Relaxed structures: GaTe

A uniaxial stress strained GaTe along [11-20]. Positive strain is tensile. The atoms and the rest of the lattice relaxed, so that the only stress is the imposed one.

GaTe (R-3m), -1.5% uniaxial strain along [11-20], relaxed in r2SCAN+D3(BJ) (our DFT code):
{"group": "C2/m", "cell": {"a": 7.098, "b": 4.023, "c": 8.78, "beta": 105.58}, "sites": [["Ga", "4i", 0.0487, 0, 0.1427], ["Te", "4i", 0.2335, 0, 0.7087]]}

GaTe (R-3m), -1.5% uniaxial strain along [11-20], relaxed in rVV10 (our DFT code):
{"group": "C2/m", "cell": {"a": 7.269, "b": 4.118, "c": 8.744, "beta": 106.05}, "sites": [["Ga", "4i", 0.0501, 0, 0.1467], ["Te", "4i", 0.2308, 0, 0.7011]]}

GaTe (R-3m), -1.5% uniaxial strain along [11-20], relaxed in HSE06+D3(BJ) (our DFT code):
{"group": "C2/m", "cell": {"a": 7.018, "b": 3.978, "c": 8.519, "beta": 105.87}, "sites": [["Ga", "4i", 0.05, 0, 0.1471], ["Te", "4i", 0.2303, 0, 0.6988]]}

GaTe (R-3m), -0.75% uniaxial strain along [11-20], relaxed in r2SCAN+D3(BJ) (our DFT code):
{"group": "C2/m", "cell": {"a": 7.086, "b": 4.053, "c": 8.767, "beta": 105.6}, "sites": [["Ga", "4i", 0.0482, 0, 0.143], ["Te", "4i", 0.2349, 0, 0.7089]]}

GaTe (R-3m), -0.75% uniaxial strain along [11-20], relaxed in rVV10 (our DFT code):
{"group": "C2/m", "cell": {"a": 7.255, "b": 4.15, "c": 8.73, "beta": 106.07}, "sites": [["Ga", "4i", 0.0496, 0, 0.147], ["Te", "4i", 0.2323, 0, 0.7012]]}

GaTe (R-3m), -0.75% uniaxial strain along [11-20], relaxed in HSE06+D3(BJ) (our DFT code):
{"group": "C2/m", "cell": {"a": 7.006, "b": 4.008, "c": 8.508, "beta": 105.89}, "sites": [["Ga", "4i", 0.0496, 0, 0.1473], ["Te", "4i", 0.2317, 0, 0.6991]]}

GaTe (R-3m), +0.75% uniaxial strain along [11-20], relaxed in r2SCAN+D3(BJ) (our DFT code):
{"group": "C2/m", "cell": {"a": 7.061, "b": 4.115, "c": 8.741, "beta": 105.65}, "sites": [["Ga", "4i", 0.0472, 0, 0.1435], ["Te", "4i", 0.2379, 0, 0.7093]]}

GaTe (R-3m), +0.75% uniaxial strain along [11-20], relaxed in rVV10 (our DFT code):
{"group": "C2/m", "cell": {"a": 7.228, "b": 4.212, "c": 8.698, "beta": 106.09}, "sites": [["Ga", "4i", 0.0485, 0, 0.1476], ["Te", "4i", 0.2353, 0, 0.7014]]}

GaTe (R-3m), +0.75% uniaxial strain along [11-20], relaxed in HSE06+D3(BJ) (our DFT code):
{"group": "C2/m", "cell": {"a": 6.983, "b": 4.069, "c": 8.489, "beta": 105.98}, "sites": [["Ga", "4i", 0.0487, 0, 0.1477], ["Te", "4i", 0.2344, 0, 0.6997]]}

GaTe (R-3m), +1.5% uniaxial strain along [11-20], relaxed in r2SCAN+D3(BJ) (our DFT code):
{"group": "C2/m", "cell": {"a": 7.048, "b": 4.145, "c": 8.727, "beta": 105.67}, "sites": [["Ga", "4i", 0.0466, 0, 0.1437], ["Te", "4i", 0.2394, 0, 0.7094]]}

GaTe (R-3m), +1.5% uniaxial strain along [11-20], relaxed in rVV10 (our DFT code):
{"group": "C2/m", "cell": {"a": 7.214, "b": 4.244, "c": 8.682, "beta": 106.1}, "sites": [["Ga", "4i", 0.0479, 0, 0.148], ["Te", "4i", 0.2369, 0, 0.7014]]}

GaTe (R-3m), +1.5% uniaxial strain along [11-20], relaxed in HSE06+D3(BJ) (our DFT code):
{"group": "C2/m", "cell": {"a": 6.972, "b": 4.099, "c": 8.483, "beta": 106.0}, "sites": [["Ga", "4i", 0.0481, 0, 0.1478], ["Te", "4i", 0.236, 0, 0.7001]]}

GaTe (R-3m), +1.5% uniaxial strain along [11-20], relaxed in LDA (CP2K):
{"group": "C2/m", "cell": {"a": 6.992, "b": 4.113, "c": 8.524, "beta": 105.91}, "sites": [["Ga", "4i", 0.0474, 0, 0.1463], ["Te", "4i", 0.2372, 0, 0.7024]]}

GaTe (R-3m), +1.5% uniaxial strain along [11-20], other dimensions held, relaxed in r2SCAN+D3(BJ) (our DFT code):
{"group": "C2/m", "cell": {"a": 7.074, "b": 4.145, "c": 8.754, "beta": 105.63}, "sites": [["Ga", "4i", 0.0467, 0, 0.1434], ["Te", "4i", 0.2393, 0, 0.7106]]}

GaTe (R-3m), +1.5% uniaxial strain along [11-20], other dimensions held, relaxed in rVV10 (our DFT code):
{"group": "C2/m", "cell": {"a": 7.242, "b": 4.244, "c": 8.715, "beta": 106.08}, "sites": [["Ga", "4i", 0.048, 0, 0.1476], ["Te", "4i", 0.2367, 0, 0.7026]]}

GaTe (R-3m), +1.5% uniaxial strain along [11-20], other dimensions held, relaxed in HSE06+D3(BJ) (our DFT code):
{"group": "C2/m", "cell": {"a": 6.994, "b": 4.099, "c": 8.499, "beta": 105.92}, "sites": [["Ga", "4i", 0.0483, 0, 0.1476], ["Te", "4i", 0.236, 0, 0.701]]}
